Relaxed structures from a DFT study of an O vacancy in a stack of amorphous Al2O3 between TiN(001) electrodes with 5.2 more O per nm²

They can include metastable forms and reference structures, such as a clean host or a free molecule. Learned potentials proposed many of the starting structures, and made any amorphous part.

A periodic cell (Al68N65O113Ti65), relaxed in r2SCAN:
311
Lattice="10.79 0 0 0 10.79 0 0.1492 -0.0123 27.499" pbc="T T T"
Ti 8.799 4.151 0.012
Ti 6.289 5.927 0.02
N 0.948 0.556 0.147
N 9.282 2.182 0.136
N 6.769 3.823 0.146
N 0.137 4.615 0.108
Ti 2.284 5.039 0.091
N 4.287 5.49 0.061
N 8.467 6.353 0.116
Ti 10.597 6.852 0.089
Ti 8.055 8.488 0.069
N 7.6 10.464 0.134
N 5.127 1.327 0.154
N 2.646 2.985 0.153
N 1.806 7.176 0.23
N 5.909 7.963 0.186
N 10.092 8.849 0.182
N 3.468 9.616 0.2
N 8.848 4.24 2.139
N 9.682 0.11 2.202
Ti 0.955 0.542 2.238
N 3.048 0.923 2.212
Ti 5.122 1.348 2.215
N 7.191 1.754 2.202
Ti 9.271 2.146 2.22
N 0.56 2.584 2.19
Ti 2.664 2.979 2.231
N 4.703 3.41 2.231
Ti 6.746 3.801 2.216
Ti 0.148 4.615 2.198
N 2.219 5.065 2.191
Ti 4.3 5.476 2.238
N 6.36 5.904 2.163
Ti 8.431 6.324 2.194
N 10.519 6.742 2.19
N 3.873 7.561 2.216
Ti 5.899 7.988 2.221
N 8.018 8.408 2.178
N 1.387 9.247 2.226
Ti 3.461 9.646 2.239
N 5.532 10.06 2.206
Ti 7.604 10.497 2.234
Ti 1.835 7.174 2.262
Ti 10.107 8.866 2.266
Ti 9.682 0.105 4.333
N 0.968 0.512 4.337
N 5.123 1.338 4.33
N 9.27 2.17 4.324
N 2.632 2.997 4.332
N 6.777 3.83 4.333
Ti 8.854 4.249 4.324
N 0.14 4.661 4.316
Ti 2.213 5.072 4.311
N 4.29 5.487 4.347
Ti 6.366 5.899 4.308
N 8.439 6.323 4.314
Ti 10.512 6.735 4.305
N 1.798 7.152 4.349
N 5.948 7.982 4.327
Ti 8.024 8.401 4.319
Ti 1.38 9.228 4.34
N 3.459 9.639 4.338
Ti 5.537 10.057 4.347
N 7.611 10.476 4.333
Ti 3.053 0.919 4.361
Ti 7.192 1.757 4.351
Ti 0.56 2.588 4.368
Ti 4.707 3.41 4.377
Ti 3.871 7.567 4.371
N 10.099 8.819 4.352
Ti 0.954 0.482 6.444
Ti 5.128 1.318 6.432
Ti 9.285 2.141 6.439
Ti 2.627 2.99 6.435
Ti 0.134 4.681 6.419
Ti 8.463 6.354 6.42
Ti 1.762 7.157 6.449
Ti 5.965 7.991 6.419
Ti 3.451 9.635 6.43
Ti 7.638 10.467 6.43
N 9.69 0.094 6.469
N 3.042 0.916 6.502
N 7.202 1.753 6.488
N 0.557 2.586 6.494
N 4.704 3.41 6.505
Ti 6.785 3.842 6.457
N 8.861 4.25 6.479
N 2.207 5.073 6.487
Ti 4.281 5.493 6.466
N 6.371 5.913 6.474
N 10.505 6.743 6.459
N 3.875 7.564 6.496
N 8.03 8.408 6.5
Ti 10.099 8.827 6.46
N 1.379 9.223 6.482
N 5.542 10.051 6.476
N 0.979 0.499 8.538
N 5.116 1.326 8.504
N 9.289 2.16 8.494
N 2.632 2.974 8.52
N 6.791 3.844 8.525
N 4.295 5.496 8.524
N 8.425 6.35 8.493
N 1.769 7.132 8.488
N 5.976 7.98 8.503
N 10.083 8.833 8.543
N 3.469 9.628 8.499
N 7.63 10.483 8.54
Ti 0.581 2.56 8.623
Ti 4.638 3.344 8.631
Ti 8.894 4.25 8.619
N 0.131 4.679 8.553
Ti 3.887 7.6 8.632
Ti 3.063 0.877 8.68
Ti 7.22 1.7 8.657
Ti 2.142 5.098 8.722
Ti 6.439 5.984 8.665
Ti 5.532 10.035 8.746
Ti 8.011 8.464 8.752
Ti 1.381 9.208 8.807
Ti 10.458 6.755 8.885
Ti 9.718 0.111 8.957
O 7.168 2.026 10.463
O 4.822 3.62 10.546
O 8.649 4.17 10.548
O 2.501 5.13 10.52
O 6.248 5.655 10.5
O 3.903 7.319 10.53
O 1.589 9.044 10.524
O 5.503 9.911 10.543
O 3.164 0.932 10.642
O 0.55 2.588 10.592
O 10.198 6.821 10.622
O 9.755 0.129 10.698
Al 6.753 3.872 10.722
Al 4.382 5.542 10.742
O 7.969 8.607 10.77
Al 9.995 3.443 11.44
Al 2.667 8.136 11.545
Al 1.917 1.861 11.557
Al 4.475 0.152 11.704
Al 9.3 7.872 11.69
Al 6.974 9.602 11.948
Al 7.294 1.761 12.23
Al 1.967 4.973 12.241
O 6.247 0.376 12.349
O 2.647 3.268 12.348
O 9.086 2.195 12.419
O 0.183 4.529 12.435
O 3.635 9.405 12.399
O 6.41 3.293 12.491
O 4.345 5.247 12.524
O 1.972 6.818 12.524
O 10.505 8.956 12.471
Al 10.121 10.727 12.455
Al 4.518 3.324 12.615
O 1.061 0.778 12.66
O 4.276 1.452 12.988
O 6.089 8.489 13.085
O 8.356 10.214 13.103
O 8.664 7.451 13.323
Al 4.49 8.728 13.792
Al 10.337 8.204 14.054
Al 9.39 2.37 14.174
Al 7.172 7.691 14.25
O 10.106 0.606 14.288
O 8.994 4.15 14.325
Al 10.801 4.601 14.259
O 1.952 4.952 14.273
Al 4.761 5.591 14.305
Al 1.967 6.863 14.344
Al 1.03 1.18 14.435
O 10.745 6.48 14.446
O 3.841 7.189 14.397
O 4.402 3.805 14.481
O 6.507 6.02 14.507
O 1.371 8.567 14.532
O 0.311 2.823 14.553
Al 4.184 0.989 14.685
O 7.902 1.545 14.771
O 2.655 1.794 14.892
Al 2.734 3.505 15.01
O 3.91 10.001 14.956
Al 8.661 10.582 14.965
Al 7.795 5.031 15.243
O 9.491 8.994 15.395
O 6.68 8.696 15.633
Al 2.317 9.517 15.621
O 1.3 0.098 15.892
O 5.353 1.403 15.945
Al 6.871 2.207 15.96
Al 10.461 6.357 16.197
O 1.67 6.679 16.212
O 7.034 3.88 16.303
O 8.632 6.221 16.271
O 10.679 4.667 16.354
O 4.277 5.543 16.47
O 2.212 3.714 16.78
O 8.706 0.023 16.911
Al 2.62 5.422 16.954
Al 9.49 9.178 17.198
O 2.627 8.9 17.274
O 10.619 1.884 17.408
Al 6.501 8.796 17.356
Al 0.925 0.525 17.533
Al 0.51 3.502 17.451
O 10.484 7.563 17.458
O 3.633 0.603 17.745
Al 5.337 1.266 17.814
O 7.146 1.84 17.756
Al 1.46 7.645 17.84
Al 5.133 5.164 17.915
Al 8.285 6.542 17.983
O 8.059 8.293 18
Al 4.062 9.543 18.122
O 10.857 9.906 18.059
O 5.833 10.267 18.135
Al 8.96 1.492 18.218
O 5.161 3.372 18.218
O 6.833 5.571 18.222
O 5.094 7.941 18.198
Al 7.113 3.652 18.288
O 8.879 3.479 18.439
O 2.189 6.107 18.499
O 1.51 0.63 19.224
O 0.524 3.855 19.238
O 9.382 6.139 19.381
Al 3.224 0.963 19.461
O 4.47 5.621 19.518
O 1.183 8.036 19.584
O 5.116 1.278 19.743
Al 9.645 4.376 19.732
Al 0.719 9.85 19.783
O 3.756 9.968 19.834
Al 5.311 7.209 19.942
O 9.247 1.139 20.006
O 3.12 2.676 20.07
Al 4.97 3.056 20.129
O 6.744 3.619 20.064
Al 2.872 6.244 20.112
Al 10.355 7.479 20.14
O 9.861 9.194 20.264
Al 5.694 10.354 20.279
O 6.309 8.637 20.419
Al 1.631 3.428 20.596
O 3.716 7.597 20.904
O 1.945 5.13 21.13
O 6.481 6.306 21.161
Al 8.788 10.342 21.156
O 7.102 0.239 21.266
O 9.222 3.928 21.358
O 1.613 9.947 21.355
Al 6.624 4.543 21.538
Al 3.329 9.28 21.573
Al 9.712 2.124 21.659
O 10.638 6.804 21.745
O 0.672 2.598 21.81
O 5.116 3.589 21.86
Al 6.958 7.867 21.885
O 4.897 10.115 21.942
O 8.473 8.681 22.211
O 9.914 0.341 22.309
Al 1.011 5.696 22.527
Al 6.017 0.4 22.759
Al 0.686 10.426 22.815
Al 9.774 7.771 23.02
O 7.233 4.658 23.189
O 4.695 1.424 23.412
O 9.028 2.464 23.376
O 3 9.479 23.421
O 2.712 3.585 23.453
Al 9.014 4.355 23.53
O 2.055 6.698 23.506
O 6.361 7.723 23.547
O 0.312 8.822 23.52
O 1.622 0.942 23.577
Al 1.221 2.727 23.647
Al 4.44 3.356 23.564
O 0.162 4.539 23.593
O 8.968 6.382 23.738
O 4.678 5.306 23.829
O 7.327 10.638 23.842
Al 3.284 0.404 24.01
Al 6.276 5.95 24.038
Al 1.988 8.312 24.326
Al 8.53 1.11 24.457
Al 3.212 5.843 24.582
Al 6.953 9.045 24.663
O 0.675 2.871 25.45
O 4.832 3.321 25.399
O 3.568 7.399 25.442
O 9.707 0.267 25.462
O 9.182 4.505 25.501
Al 0.305 4.746 25.512
Al 8.729 6.426 25.549
O 7.427 1.844 25.605
O 6.899 5.989 25.647
O 8.236 8.267 25.602
O 5.644 9.707 25.605
O 3.277 0.772 25.684
O 2.106 5.086 25.701
O 10.613 6.55 25.74
O 1.551 9.192 25.742
Ti 4.864 3.369 27.118
Ti 9.832 0.113 27.224
Ti 7.305 1.726 27.336
Ti 0.73 2.514 27.291
Ti 3.928 7.566 27.251
Ti 3.224 0.916 27.4
Ti 5.633 9.995 27.353
Ti 1.522 9.276 27.463

A periodic cell (Al68N65O113Ti65), relaxed in r2SCAN:
311
Lattice="10.79 0 0 0 10.79 0 0.1492 -0.0123 27.499" pbc="T T T"
Ti 8.803 4.156 0.039
Ti 6.29 5.931 0.02
N 0.949 0.561 0.148
N 9.286 2.185 0.138
N 6.772 3.828 0.149
N 0.144 4.621 0.112
Ti 2.291 5.043 0.095
N 4.292 5.494 0.062
N 8.469 6.363 0.12
Ti 10.602 6.862 0.097
Ti 8.055 8.498 0.076
N 7.603 10.472 0.14
N 5.128 1.333 0.153
N 2.65 2.99 0.153
N 1.81 7.182 0.233
N 5.912 7.969 0.191
N 10.094 8.856 0.185
N 3.47 9.623 0.203
N 8.853 4.244 2.143
N 9.686 0.113 2.206
Ti 0.959 0.546 2.241
N 3.052 0.927 2.214
Ti 5.126 1.352 2.218
N 7.196 1.758 2.205
Ti 9.276 2.147 2.224
N 0.565 2.588 2.191
Ti 2.671 2.981 2.233
N 4.708 3.413 2.235
Ti 6.748 3.804 2.22
Ti 0.157 4.619 2.201
N 2.225 5.069 2.193
Ti 4.304 5.478 2.24
N 6.364 5.908 2.166
Ti 8.434 6.332 2.198
N 10.524 6.746 2.193
N 3.878 7.565 2.217
Ti 5.903 7.992 2.225
N 8.022 8.413 2.183
N 1.391 9.251 2.229
Ti 3.466 9.651 2.243
N 5.536 10.064 2.209
Ti 7.608 10.501 2.239
Ti 1.84 7.179 2.266
Ti 10.111 8.872 2.27
Ti 9.688 0.107 4.337
N 0.975 0.513 4.339
N 5.129 1.339 4.332
N 9.276 2.171 4.327
N 2.639 2.999 4.333
N 6.783 3.831 4.336
Ti 8.861 4.25 4.322
N 0.147 4.663 4.319
Ti 2.22 5.074 4.313
N 4.296 5.488 4.349
Ti 6.371 5.9 4.311
N 8.445 6.324 4.317
Ti 10.518 6.736 4.309
N 5.954 7.983 4.33
Ti 8.029 8.402 4.322
Ti 1.387 9.23 4.342
N 3.465 9.64 4.34
N 7.617 10.478 4.336
Ti 3.059 0.92 4.363
Ti 7.198 1.758 4.353
Ti 0.567 2.589 4.37
Ti 4.713 3.411 4.379
N 1.804 7.153 4.352
Ti 3.877 7.568 4.373
N 10.106 8.82 4.355
Ti 5.543 10.059 4.35
Ti 0.963 0.48 6.447
Ti 5.136 1.317 6.434
Ti 9.292 2.141 6.441
Ti 2.636 2.99 6.436
Ti 0.142 4.681 6.421
Ti 8.469 6.352 6.422
Ti 5.972 7.989 6.421
Ti 3.458 9.633 6.433
Ti 7.645 10.467 6.432
N 9.697 0.093 6.473
N 3.051 0.915 6.503
N 7.21 1.752 6.49
N 0.565 2.584 6.494
N 4.712 3.409 6.508
Ti 6.792 3.84 6.459
N 8.868 4.249 6.481
N 2.215 5.072 6.489
Ti 4.29 5.493 6.467
N 6.379 5.911 6.477
N 10.513 6.741 6.462
Ti 1.771 7.157 6.452
N 3.883 7.563 6.498
N 8.038 8.406 6.502
Ti 10.108 8.825 6.463
N 1.388 9.221 6.485
N 5.55 10.05 6.478
N 0.991 0.496 8.537
N 5.125 1.323 8.505
N 9.297 2.158 8.495
N 2.641 2.971 8.521
N 6.8 3.838 8.527
N 4.305 5.493 8.523
N 8.432 6.346 8.494
N 1.78 7.13 8.491
N 5.985 7.976 8.505
N 10.094 8.828 8.543
N 3.479 9.624 8.5
N 7.637 10.48 8.541
Ti 0.591 2.557 8.623
Ti 4.647 3.343 8.635
Ti 8.9 4.247 8.622
N 0.14 4.675 8.554
Ti 3.898 7.596 8.636
Ti 3.072 0.874 8.68
Ti 7.228 1.697 8.664
Ti 2.154 5.095 8.723
Ti 6.446 5.978 8.67
Ti 8.018 8.458 8.75
Ti 5.541 10.031 8.747
Ti 1.395 9.204 8.817
Ti 9.728 0.105 8.946
Ti 10.468 6.751 8.88
O 7.174 2.012 10.471
O 4.83 3.616 10.548
O 8.655 4.164 10.548
O 2.517 5.125 10.519
O 6.258 5.647 10.506
O 3.92 7.314 10.535
O 1.614 9.042 10.533
O 5.514 9.904 10.544
O 3.176 0.918 10.641
O 0.562 2.576 10.588
O 10.208 6.809 10.617
O 9.774 0.116 10.685
Al 6.761 3.861 10.731
Al 4.396 5.538 10.756
O 7.976 8.595 10.765
Al 10.007 3.436 11.431
Al 1.929 1.849 11.552
Al 2.691 8.132 11.558
Al 4.486 0.136 11.709
Al 9.304 7.854 11.683
Al 6.986 9.587 11.948
Al 7.303 1.744 12.245
Al 1.986 4.968 12.239
O 2.65 3.256 12.348
O 6.252 0.357 12.364
O 9.102 2.181 12.402
O 0.199 4.524 12.417
O 3.663 9.39 12.424
Al 10.14 10.71 12.435
O 6.416 3.278 12.494
O 4.342 5.235 12.536
O 1.985 6.813 12.522
O 10.51 8.936 12.465
Al 4.523 3.318 12.621
O 1.078 0.756 12.652
O 4.281 1.446 12.979
O 6.116 8.473 13.091
O 8.376 10.208 13.081
O 8.666 7.429 13.316
Al 4.529 8.715 13.826
Al 10.319 8.182 14.045
Al 9.403 2.363 14.153
Al 10.81 4.593 14.235
O 10.124 0.601 14.274
O 9.014 4.136 14.289
O 1.954 4.944 14.263
Al 4.758 5.564 14.345
Al 1.974 6.848 14.341
Al 7.167 7.63 14.256
Al 1.039 1.167 14.425
O 10.763 6.469 14.433
O 3.841 7.181 14.402
O 0.33 2.814 14.537
O 4.385 3.779 14.481
O 6.517 5.955 14.486
O 1.352 8.545 14.538
Al 4.188 0.991 14.672
O 7.897 1.518 14.712
O 2.654 1.773 14.889
Al 8.684 10.587 14.934
Al 2.712 3.485 14.992
O 3.909 10.003 14.967
Al 7.813 4.987 15.23
O 9.451 8.982 15.376
Al 2.307 9.508 15.588
O 6.548 8.536 15.658
O 1.298 0.085 15.896
O 5.331 1.409 15.949
Al 6.897 2.123 15.957
O 8.65 6.219 16.223
Al 10.484 6.342 16.178
O 1.692 6.643 16.225
O 7.093 3.797 16.261
O 10.668 4.652 16.34
O 4.32 5.539 16.442
O 2.207 3.704 16.772
O 8.712 0.045 16.87
Al 2.677 5.388 16.957
O 2.664 8.89 17.248
Al 9.472 9.187 17.18
O 10.61 1.89 17.398
Al 0.504 3.502 17.443
O 10.498 7.56 17.429
Al 6.421 8.617 17.387
Al 0.903 0.537 17.532
O 3.553 0.764 17.756
Al 5.225 1.522 17.817
O 7.097 1.792 17.763
Al 1.484 7.621 17.839
Al 5.205 5.564 17.945
Al 8.348 6.542 17.948
O 8.061 8.288 17.972
O 10.847 9.907 18.048
Al 3.912 9.809 18.062
O 5.678 10.071 18.129
Al 8.933 1.511 18.219
O 5.137 3.401 18.176
Al 7.064 3.655 18.225
O 6.954 5.498 18.178
O 5.302 7.452 18.253
O 8.852 3.435 18.408
O 2.308 6.126 18.502
O 1.48 0.644 19.235
O 0.494 3.871 19.233
O 9.412 6.132 19.367
Al 3.183 1.037 19.529
O 1.169 8.034 19.565
O 5.069 1.307 19.718
Al 9.59 4.355 19.698
O 4.513 5.479 19.662
Al 0.695 9.849 19.775
O 3.67 9.988 19.8
O 9.234 1.132 20.003
O 6.741 3.617 20.013
O 3.093 2.737 20.107
Al 4.952 3.193 20.099
Al 2.915 6.196 20.147
Al 5.351 7.118 20.085
Al 10.356 7.473 20.15
Al 5.653 10.337 20.229
O 9.84 9.186 20.253
O 6.274 8.611 20.467
Al 1.584 3.459 20.606
O 3.72 7.581 20.919
O 1.905 5.149 21.14
Al 8.771 10.346 21.141
O 7.074 0.217 21.223
O 6.579 6.265 21.214
O 9.083 3.91 21.313
O 1.576 9.938 21.356
Al 6.793 4.454 21.542
Al 3.296 9.283 21.56
Al 9.666 2.131 21.659
O 0.613 2.635 21.808
O 10.623 6.819 21.764
O 5.207 3.57 21.877
Al 7 7.859 21.91
O 4.839 10.161 21.884
O 8.487 8.703 22.231
O 9.884 0.35 22.309
Al 0.994 5.716 22.549
Al 5.988 0.41 22.714
Al 0.658 10.436 22.816
Al 9.772 7.784 23.047
O 7.252 4.633 23.247
O 4.683 1.423 23.411
O 9.023 2.474 23.389
O 2.713 3.572 23.414
O 2.996 9.489 23.413
Al 4.45 3.363 23.541
O 2.051 6.713 23.518
O 0.308 8.837 23.538
O 1.605 0.953 23.558
Al 1.212 2.739 23.644
Al 9.003 4.35 23.638
O 0.148 4.549 23.605
O 6.359 7.729 23.553
O 4.671 5.318 23.822
O 8.961 6.399 23.762
O 7.296 10.651 23.815
Al 3.271 0.418 24.001
Al 6.277 5.944 24.032
Al 1.989 8.33 24.331
Al 8.508 1.105 24.449
Al 3.221 5.869 24.592
Al 6.944 9.06 24.662
O 4.829 3.33 25.39
O 3.574 7.418 25.449
O 9.691 0.266 25.454
O 0.678 2.881 25.451
O 9.187 4.513 25.525
Al 0.316 4.757 25.532
O 7.422 1.844 25.608
O 6.893 6.001 25.65
Al 8.724 6.448 25.568
O 8.229 8.286 25.607
O 5.644 9.719 25.613
O 3.261 0.779 25.679
O 2.116 5.092 25.699
O 10.615 6.559 25.747
O 1.554 9.206 25.748
Ti 4.865 3.373 27.108
Ti 9.831 0.118 27.218
Ti 7.308 1.732 27.339
Ti 0.734 2.516 27.295
Ti 3.933 7.576 27.261
Ti 3.226 0.921 27.396
Ti 5.636 10.004 27.36
Ti 1.525 9.283 27.469

A periodic cell (Al68N65O114Ti65), relaxed in r2SCAN:
312
Lattice="10.79 0 0 0 10.79 0 0.1492 -0.0123 27.499" pbc="T T T"
Ti 8.801 4.135 0.007
N 0.954 0.529 0.127
N 5.133 1.306 0.143
N 9.291 2.165 0.127
N 2.651 2.967 0.143
N 6.785 3.809 0.137
N 0.143 4.597 0.117
Ti 2.29 5.021 0.069
N 4.301 5.459 0.09
N 8.458 6.347 0.115
Ti 10.603 6.841 0.088
Ti 8.046 8.483 0.055
N 7.611 10.452 0.134
N 1.821 7.142 0.235
N 5.92 7.94 0.185
N 10.103 8.833 0.175
N 3.475 9.599 0.199
N 8.858 4.222 2.136
N 9.694 0.09 2.199
Ti 0.965 0.523 2.226
N 3.058 0.903 2.207
Ti 5.132 1.329 2.202
N 7.201 1.735 2.196
Ti 9.283 2.122 2.213
N 0.571 2.564 2.185
Ti 2.674 2.959 2.222
N 4.715 3.387 2.227
Ti 6.757 3.782 2.211
Ti 0.156 4.592 2.197
N 2.231 5.044 2.188
Ti 4.317 5.458 2.24
N 6.371 5.884 2.162
Ti 8.43 6.312 2.193
N 10.528 6.723 2.189
N 3.886 7.54 2.237
Ti 5.905 7.963 2.215
N 8.027 8.391 2.175
N 1.399 9.225 2.219
Ti 3.472 9.622 2.228
N 5.541 10.039 2.204
Ti 7.616 10.478 2.229
Ti 1.858 7.148 2.255
Ti 10.119 8.853 2.256
Ti 9.695 0.082 4.332
N 0.982 0.49 4.327
N 5.137 1.316 4.324
Ti 7.206 1.734 4.339
N 9.283 2.148 4.319
N 2.646 2.977 4.327
N 6.791 3.807 4.328
Ti 8.867 4.23 4.317
N 0.153 4.641 4.316
Ti 2.224 5.051 4.318
N 4.304 5.464 4.346
Ti 6.381 5.876 4.319
N 8.452 6.301 4.313
Ti 10.523 6.715 4.297
N 1.811 7.13 4.347
N 5.962 7.958 4.329
Ti 8.037 8.377 4.303
N 10.112 8.797 4.346
Ti 1.395 9.205 4.335
N 3.472 9.616 4.334
Ti 5.549 10.035 4.342
N 7.624 10.454 4.332
Ti 3.066 0.899 4.352
Ti 0.573 2.567 4.352
Ti 4.722 3.387 4.363
Ti 3.885 7.545 4.372
Ti 0.973 0.465 6.434
Ti 5.15 1.298 6.427
Ti 9.297 2.124 6.432
Ti 2.64 2.973 6.429
Ti 0.149 4.664 6.419
Ti 8.478 6.334 6.422
N 10.519 6.72 6.448
Ti 5.992 7.967 6.423
Ti 3.469 9.609 6.426
Ti 7.649 10.438 6.431
N 9.705 0.07 6.465
N 3.06 0.895 6.486
N 7.22 1.725 6.476
N 0.572 2.568 6.486
N 4.721 3.386 6.495
Ti 6.803 3.806 6.451
N 8.876 4.228 6.475
N 2.222 5.053 6.484
Ti 4.299 5.472 6.464
N 6.39 5.885 6.475
Ti 1.77 7.131 6.455
N 3.892 7.541 6.497
N 8.044 8.381 6.482
Ti 10.105 8.792 6.461
N 1.392 9.2 6.472
N 5.557 10.027 6.47
N 1.01 0.485 8.504
N 5.137 1.303 8.494
N 9.31 2.147 8.48
N 2.65 2.956 8.505
N 6.815 3.788 8.509
N 4.319 5.474 8.517
N 8.444 6.331 8.501
N 1.783 7.114 8.485
N 6 7.952 8.506
N 10.088 8.796 8.534
N 3.482 9.603 8.492
N 7.643 10.445 8.535
Ti 8.909 4.215 8.636
N 0.139 4.667 8.561
Ti 3.909 7.576 8.648
Ti 3.066 0.86 8.68
Ti 7.236 1.676 8.714
Ti 0.601 2.544 8.661
Ti 4.67 3.319 8.655
Ti 2.16 5.085 8.738
Ti 6.46 5.94 8.683
Ti 5.546 10.015 8.746
Ti 1.402 9.181 8.802
Ti 9.75 0.087 8.895
Ti 8.016 8.439 8.854
Ti 10.441 6.753 8.964
O 7.221 1.903 10.501
O 4.861 3.584 10.51
O 8.656 4.136 10.533
O 2.522 5.147 10.507
O 6.29 5.59 10.493
O 3.926 7.302 10.523
O 1.578 9 10.509
O 5.507 9.893 10.528
O 9.899 0.135 10.601
O 3.149 0.913 10.597
O 0.584 2.594 10.579
O 10.132 6.882 10.683
Al 6.787 3.778 10.81
Al 4.418 5.521 10.762
O 7.937 8.58 10.807
Al 10.025 3.46 11.457
Al 2.659 8.103 11.548
Al 1.977 1.882 11.586
Al 4.422 0.143 11.713
Al 9.269 7.932 11.833
Al 6.885 9.588 11.966
Al 7.368 1.548 12.346
O 2.683 3.324 12.265
Al 1.967 4.988 12.261
O 3.606 9.394 12.341
Al 10.189 0.045 12.384
O 6.087 0.321 12.416
O 9.14 2.227 12.387
O 0.193 4.57 12.408
O 6.421 3.148 12.494
O 4.428 5.226 12.507
O 1.972 6.81 12.519
O 10.493 9.045 12.525
O 1.097 0.812 12.656
Al 4.527 3.309 12.668
O 8.34 10.545 12.755
O 4.144 1.467 12.935
O 6.067 8.509 13.18
O 8.63 7.7 13.495
Al 4.43 8.743 13.764
Al 10.429 8.298 14.146
O 10.083 0.655 14.217
Al 9.378 2.437 14.156
O 9.005 4.218 14.246
O 1.958 4.938 14.226
Al 10.814 4.63 14.27
Al 4.82 5.607 14.314
O 3.843 7.182 14.317
Al 2.006 6.833 14.396
Al 1.01 1.209 14.466
O 0.289 2.847 14.526
O 4.409 3.814 14.467
O 6.559 6.066 14.454
O 10.797 6.532 14.46
Al 7.1 7.891 14.543
O 1.454 8.549 14.56
Al 4.13 1.009 14.653
O 7.878 1.604 14.707
Al 8.608 10.592 14.721
O 2.628 1.868 14.859
O 3.892 10.029 14.896
Al 2.759 3.558 15.07
Al 7.835 5.09 15.205
O 7.209 9.715 15.22
O 9.704 9.222 15.445
Al 2.338 9.557 15.651
O 1.329 0.139 15.877
O 5.254 1.446 15.921
Al 6.81 2.215 15.941
O 7.013 3.917 16.199
O 8.702 6.294 16.223
Al 10.544 6.36 16.223
O 6.213 7.906 16.244
O 10.663 4.653 16.292
O 4.404 5.643 16.31
O 1.785 6.559 16.273
O 2.245 3.774 16.803
Al 7.032 9.479 16.991
Al 2.882 5.382 17.107
Al 5.53 6.623 17.189
O 2.768 8.828 17.217
Al 9.741 9.332 17.245
O 8.639 0.016 17.282
Al 0.512 3.538 17.436
O 10.61 7.612 17.438
O 10.723 1.891 17.465
Al 1.296 0.693 17.615
O 7.032 1.877 17.697
O 3.237 0.953 17.763
Al 5.07 1.516 17.812
Al 8.296 6.717 17.905
Al 1.574 7.603 17.866
O 8.218 8.46 17.9
O 0.41 9.972 18.016
O 5.674 10.129 18.018
Al 6.84 3.813 18.124
O 6.803 5.787 18.091
O 5.005 3.311 18.166
Al 4.179 9.156 18.215
Al 8.884 1.605 18.251
O 8.739 3.529 18.337
O 4.748 7.5 18.511
O 2.33 6.094 18.591
O 0.4 3.921 19.229
O 9.34 6.217 19.328
O 1.443 0.772 19.506
Al 3.194 1.037 19.564
Al 9.476 4.421 19.637
O 1.203 8.031 19.591
O 5.015 1.218 19.69
Al 0.805 9.882 19.776
O 3.677 9.88 19.759
O 6.678 3.815 19.91
Al 4.843 3.477 20.032
O 9.183 1.264 20.067
O 4.402 5.3 20.065
Al 10.347 7.538 20.074
O 3.084 2.767 20.191
Al 5.27 6.91 20.174
O 9.888 9.285 20.184
Al 5.615 10.327 20.196
Al 2.869 6.137 20.264
O 6.167 8.541 20.425
Al 1.518 3.429 20.549
O 3.664 7.511 21.081
Al 8.78 10.415 21.064
O 7.055 0.178 21.182
O 1.772 5.108 21.18
O 8.992 3.964 21.301
O 6.603 6.243 21.302
O 1.6 9.873 21.409
Al 6.88 4.404 21.529
Al 9.641 2.18 21.641
Al 3.314 9.227 21.551
O 10.564 6.879 21.718
O 0.583 2.679 21.847
O 5.359 3.42 21.904
Al 6.962 7.895 21.85
O 4.808 10.18 21.888
O 8.458 8.74 22.149
O 9.85 0.377 22.329
Al 0.871 5.746 22.517
Al 5.971 0.459 22.644
Al 0.642 10.483 22.77
Al 9.716 7.832 22.975
O 7.274 4.638 23.277
O 9.005 2.493 23.381
O 3.002 9.44 23.448
O 1.635 0.973 23.534
O 4.669 1.411 23.453
Al 4.519 3.339 23.502
O 2.752 3.687 23.549
O 1.966 6.673 23.54
O 6.371 7.762 23.533
O 0.241 8.887 23.528
Al 1.25 2.767 23.611
Al 8.991 4.343 23.63
O 10.904 4.561 23.624
O 4.706 5.279 23.755
O 8.979 6.443 23.764
O 7.265 10.675 23.789
Al 3.284 0.369 23.974
Al 6.28 5.971 23.956
Al 1.859 8.325 24.208
Al 8.523 1.084 24.38
Al 3.17 5.672 24.456
Al 6.93 9.083 24.619
O 9.693 0.252 25.437
O 0.676 2.869 25.442
O 4.857 3.326 25.402
O 9.173 4.512 25.538
Al 0.295 4.751 25.516
Al 8.716 6.466 25.541
O 3.708 7.19 25.451
O 7.459 1.811 25.598
O 6.879 6.011 25.622
O 8.206 8.303 25.61
O 5.64 9.703 25.619
O 3.24 0.731 25.668
O 2.086 5.08 25.722
O 1.598 9.049 25.748
O 10.601 6.547 25.762
Ti 4.873 3.355 27.105
Ti 9.843 0.095 27.188
Ti 3.954 7.501 27.167
Ti 7.319 1.702 27.313
Ti 0.737 2.502 27.263
Ti 3.224 0.895 27.371
Ti 5.626 9.977 27.352
Ti 6.458 5.902 27.464
Ti 1.552 9.246 27.452
